Relaxed structures: Fd-3m PrMg2(110) on Fm-3m Ni(110)

1 cell of PrMg2(110) on 6 of Ni(110), with [1-10] along [1-1-1]; the film is strained by −2.2% and −2.2% in the plane and +1.8% along its normal. The learned potential PET-MAD placed the film on the substrate, for up to three pairs of terminations. DFT then relaxed up to 6 Å on each side of the interface, with the rest of the substrate held and the rest of the film rigid, and the same atoms of each slab alone.

The interface (16 Mg, 60 Ni and 8 Pr atoms), relaxed in r2SCAN+rVV10:
84
Lattice="4.9059 3.469 0 -4.9059 6.938 0 0 0 38.4" pbc="T T F"
Ni -1.226 1.735 7.206
Ni 1.226 1.734 7.206
Ni -3.679 5.204 7.206
Ni -1.226 5.203 7.206
Ni 1.227 5.204 7.206
Ni -1.226 8.672 7.206
Ni 0 0 8.433
Ni -2.453 3.469 8.433
Ni 0 3.469 8.433
Ni 2.453 3.469 8.433
Ni -2.453 6.938 8.433
Ni 0 6.938 8.433
Ni -1.226 1.735 9.659
Ni 1.226 1.734 9.659
Ni -3.679 5.204 9.659
Ni -1.226 5.203 9.659
Ni 1.227 5.204 9.659
Ni -1.226 8.672 9.659
Ni 0 0 10.886
Ni -2.453 3.469 10.886
Ni 0 3.469 10.886
Ni 2.453 3.469 10.886
Ni -2.453 6.938 10.886
Ni 0 6.938 10.886
Ni -1.226 1.735 12.112
Ni 1.226 1.734 12.112
Ni -3.679 5.204 12.112
Ni -1.226 5.203 12.112
Ni 1.227 5.204 12.112
Ni -1.226 8.672 12.112
Ni -2.45 3.474 13.337
Ni 0 3.466 13.331
Ni 2.451 3.465 13.324
Ni 4.903 3.468 13.345
Ni -2.455 6.936 13.337
Ni 0 6.943 13.328
Ni 1.229 5.214 14.534
Ni 1.219 1.724 14.572
Ni -3.681 5.208 14.573
Ni -1.225 5.21 14.56
Ni 3.68 5.199 14.563
Ni -1.233 8.665 14.553
Ni 2.448 3.462 15.746
Ni -2.433 3.477 15.791
Ni 0.003 3.473 15.755
Ni -2.469 6.937 15.794
Ni -0.004 6.947 15.77
Ni -0.014 10.392 15.822
Ni 1.241 5.244 16.948
Ni -1.234 5.236 17.033
Ni -1.243 8.633 17.026
Ni 1.217 8.642 17.042
Ni -1.211 1.731 17.057
Ni 1.204 1.721 17.079
Ni 0 3.531 18.123
Ni 2.495 3.451 18.096
Ni -2.421 3.512 18.238
Ni -2.517 6.904 18.23
Ni -0.035 6.95 18.219
Ni 0.013 10.304 18.289
Mg 1.381 5.049 19.455
Mg -1.331 5.396 19.938
Pr -1.846 8.865 20.137
Pr -0.511 1.946 20.158
Mg 1.102 7.585 20.389
Mg -3.702 6.471 21.924
Mg 1.031 4.673 22.141
Pr -2.022 3.839 23.437
Mg 3.591 3.799 23.436
Mg 1.132 2.05 23.492
Pr -0.683 7.269 23.495
Mg 1.128 4.675 25.063
Mg -3.783 6.41 25.058
Pr 2.952 2.09 26.624
Mg -1.323 5.535 26.618
Mg 1.122 7.267 26.617
Pr -0.717 2.07 26.674
Mg 1.116 4.673 28.234
Mg -3.748 6.366 28.171
Pr -1.948 3.792 29.638
Mg 1.148 2.031 29.73
Mg 3.599 3.753 29.725
Pr -0.669 7.211 29.725
Mg -3.692 6.275 31.215

The strained slab of Fd-3m PrMg2(110) alone (16 Mg and 8 Pr atoms), relaxed in r2SCAN+rVV10:
24
Lattice="4.9059 3.469 0 -4.9059 6.938 0 0 0 25.6" pbc="T T F"
Mg 1.199 4.548 6.631
Pr -0.69 2.019 8.149
Mg -1.334 5.512 8.099
Mg 1.135 7.261 8.097
Pr -1.948 8.997 8.25
Mg -3.781 6.391 9.63
Mg 1.139 4.636 9.7
Mg 1.118 2.051 11.231
Pr -1.958 3.815 11.208
Mg 3.586 3.797 11.23
Pr -0.702 7.244 11.195
Mg 1.125 4.668 12.799
Mg -3.787 6.402 12.794
Pr -0.72 2.062 14.41
Mg -1.326 5.528 14.353
Mg 1.119 7.26 14.353
Pr -1.957 9.021 14.36
Mg -3.751 6.359 15.907
Mg 1.113 4.666 15.969
Pr -1.951 3.785 17.373
Mg 1.145 2.024 17.466
Mg 3.596 3.746 17.46
Pr -0.672 7.204 17.46
Mg -3.695 6.268 18.951

The interface (16 Mg, 60 Ni and 8 Pr atoms), relaxed in r2SCAN+rVV10:
84
Lattice="4.9059 3.469 0 -4.9059 6.938 0 0 0 38.4" pbc="T T F"
Ni -1.226 1.735 7.381
Ni 1.226 1.734 7.381
Ni -3.679 5.204 7.381
Ni -1.226 5.203 7.381
Ni 1.227 5.204 7.381
Ni -1.226 8.672 7.381
Ni 0 0 8.608
Ni -2.453 3.469 8.608
Ni 0 3.469 8.608
Ni 2.453 3.469 8.608
Ni -2.453 6.938 8.608
Ni 0 6.938 8.608
Ni -1.226 1.735 9.834
Ni 1.226 1.734 9.834
Ni -3.679 5.204 9.834
Ni -1.226 5.203 9.834
Ni 1.227 5.204 9.834
Ni -1.226 8.672 9.834
Ni 0 0 11.06
Ni -2.453 3.469 11.06
Ni 0 3.469 11.06
Ni 2.453 3.469 11.06
Ni -2.453 6.938 11.06
Ni 0 6.938 11.06
Ni -1.226 1.735 12.287
Ni 1.226 1.734 12.287
Ni -3.679 5.204 12.287
Ni -1.226 5.203 12.287
Ni 1.227 5.204 12.287
Ni -1.226 8.672 12.287
Ni -0.001 0.003 13.5
Ni 0.001 3.471 13.513
Ni 2.452 3.472 13.514
Ni -2.453 6.935 13.5
Ni 0 6.935 13.514
Ni 2.45 6.937 13.513
Ni 1.227 1.738 14.732
Ni -1.221 5.196 14.729
Ni 3.673 5.21 14.729
Ni -1.227 8.671 14.723
Ni 1.224 8.673 14.732
Ni 1.226 5.204 14.756
Ni 4.888 3.479 15.926
Ni -2.437 6.928 15.926
Ni -2.452 3.481 15.976
Ni -0.003 3.457 15.976
Ni 2.441 3.468 15.962
Ni 0.01 6.939 15.962
Ni 1.214 1.681 17.179
Ni -1.182 5.203 17.208
Ni 3.633 5.205 17.208
Ni -3.67 5.258 17.178
Ni -1.227 8.672 17.178
Ni 1.225 5.204 17.277
Ni 4.848 3.478 18.318
Ni -2.398 6.929 18.317
Ni 0.021 3.361 18.411
Ni 2.38 3.375 18.378
Ni -2.476 3.577 18.409
Ni 0.07 7.031 18.38
Mg -1.228 8.672 19.945
Pr -0.731 5.218 20.181
Pr 3.18 5.188 20.181
Mg -3.681 6.935 20.426
Mg 1.271 2.708 21.561
Mg 1.178 7.696 21.565
Pr 4.337 3.389 23.284
Mg -1.228 3.466 23.282
Mg 1.225 5.201 23.293
Pr -1.888 7.015 23.283
Mg 1.222 2.608 24.813
Mg 1.228 7.795 24.811
Pr -0.605 5.176 26.402
Pr 3.052 5.229 26.405
Mg -3.682 6.936 26.392
Mg -1.227 8.667 26.394
Mg 1.235 2.583 27.959
Mg 1.212 7.82 27.956
Pr 4.305 3.421 29.506
Mg -1.23 3.461 29.515
Mg 1.216 5.201 29.519
Pr -1.865 6.983 29.51
Mg 1.272 2.516 31.035
Mg 1.167 7.887 31.032

The strained slab of Fd-3m PrMg2(110) alone (16 Mg and 8 Pr atoms), relaxed in r2SCAN+rVV10:
24
Lattice="4.9059 3.469 0 -4.9059 6.938 0 0 0 24" pbc="T T F"
Mg -3.683 6.931 6.581
Mg -1.229 8.664 6.582
Pr -0.626 5.21 6.702
Pr 3.071 5.18 6.702
Mg 1.2 2.627 8.031
Mg 1.248 7.765 8.03
Pr 4.312 3.433 9.596
Mg -1.228 3.463 9.644
Mg 1.225 5.198 9.643
Pr -1.861 6.962 9.593
Mg 1.229 2.597 11.202
Mg 1.225 7.803 11.2
Pr -0.602 5.176 12.767
Pr 3.055 5.228 12.77
Mg -3.678 6.936 12.757
Mg -1.223 8.667 12.758
Mg 1.239 2.583 14.324
Mg 1.216 7.819 14.32
Pr 4.309 3.421 15.87
Mg -1.227 3.46 15.879
Mg 1.219 5.201 15.883
Pr -1.861 6.983 15.875
Mg 1.276 2.515 17.4
Mg 1.17 7.887 17.396

The interface (16 Mg, 60 Ni and 8 Pr atoms), relaxed in r2SCAN+rVV10:
84
Lattice="4.9059 3.469 0 -4.9059 6.938 0 0 0 35.84" pbc="T T F"
Ni -1.226 1.735 6.527
Ni 1.226 1.734 6.527
Ni -3.679 5.204 6.527
Ni -1.226 5.203 6.527
Ni 1.227 5.204 6.527
Ni -1.226 8.672 6.527
Ni 0 0 7.754
Ni -2.453 3.469 7.754
Ni 0 3.469 7.754
Ni 2.453 3.469 7.754
Ni -2.453 6.938 7.754
Ni 0 6.938 7.754
Ni -1.226 1.735 8.98
Ni 1.226 1.734 8.98
Ni -3.679 5.204 8.98
Ni -1.226 5.203 8.98
Ni 1.227 5.204 8.98
Ni -1.226 8.672 8.98
Ni 0 0 10.207
Ni -2.453 3.469 10.207
Ni 0 3.469 10.207
Ni 2.453 3.469 10.207
Ni -2.453 6.938 10.207
Ni 0 6.938 10.207
Ni -1.226 1.735 11.433
Ni 1.226 1.734 11.433
Ni -3.679 5.204 11.433
Ni -1.226 5.203 11.433
Ni 1.227 5.204 11.433
Ni -1.226 8.672 11.433
Ni -0.001 0.001 12.649
Ni 2.454 3.468 12.649
Ni -2.452 3.473 12.661
Ni 0 3.473 12.652
Ni -2.454 6.935 12.653
Ni -0.001 6.935 12.661
Ni -1.226 1.746 13.876
Ni 1.226 1.734 13.88
Ni -1.227 5.205 13.893
Ni 1.229 5.209 13.87
Ni -1.228 8.664 13.877
Ni 1.223 8.667 13.87
Ni -2.451 3.482 15.129
Ni 0.003 3.475 15.095
Ni 2.458 3.466 15.074
Ni 4.899 3.474 15.075
Ni -2.458 6.934 15.095
Ni -0.005 6.928 15.131
Ni 1.235 5.22 16.308
Ni 1.215 8.659 16.308
Ni 1.226 1.736 16.359
Ni -1.229 5.204 16.389
Ni 3.647 5.239 16.352
Ni -1.198 8.641 16.354
Ni 2.502 3.408 17.441
Ni 4.854 3.538 17.441
Ni -0.015 3.471 17.495
Ni -2.443 6.937 17.496
Ni -2.447 3.509 17.645
Ni -0.013 6.899 17.647
Mg 1.406 4.957 18.813
Mg 1.036 8.924 18.812
Mg -1.235 5.198 19.453
Pr -0.516 1.759 19.584
Pr -1.953 8.648 19.581
Mg 1.197 6.94 20.549
Mg 1.18 4.28 21.659
Mg -3.635 6.133 21.658
Mg 1.221 1.738 23.144
Mg 3.676 3.471 23.132
Pr -1.82 3.48 23.246
Pr -0.641 6.934 23.27
Mg 1.227 4.338 24.747
Mg -3.685 6.073 24.742
Mg -1.232 5.203 26.276
Mg 1.22 6.94 26.276
Pr -0.631 1.751 26.36
Pr -1.836 8.661 26.356
Mg 1.195 4.372 27.892
Mg -3.653 6.034 27.897
Pr -1.848 3.468 29.234
Pr -0.615 6.931 29.242
Mg 1.214 1.738 29.341
Mg 3.677 3.461 29.34

The strained slab of Fd-3m PrMg2(110) alone (16 Mg and 8 Pr atoms), relaxed in r2SCAN+rVV10:
24
Lattice="4.9059 3.469 0 -4.9059 6.938 0 0 0 24" pbc="T T F"
Mg 1.354 4.151 6.559
Mg -3.81 6.244 6.559
Mg -1.226 5.197 8.022
Mg 1.226 6.932 8.022
Pr -0.609 1.722 8.233
Pr -1.845 8.672 8.231
Mg 1.222 4.339 9.674
Mg -3.673 6.056 9.673
Pr -1.881 3.527 11.213
Pr -0.566 6.868 11.216
Mg 1.228 1.729 11.261
Mg 3.682 3.463 11.26
Mg 1.235 4.33 12.807
Mg -3.677 6.065 12.802
Mg -1.224 5.195 14.337
Mg 1.227 6.932 14.336
Pr -0.623 1.743 14.42
Pr -1.829 8.653 14.416
Mg 1.203 4.364 15.952
Mg -3.645 6.026 15.957
Pr -1.84 3.46 17.294
Pr -0.607 6.923 17.302
Mg 1.221 1.73 17.401
Mg 3.684 3.454 17.4
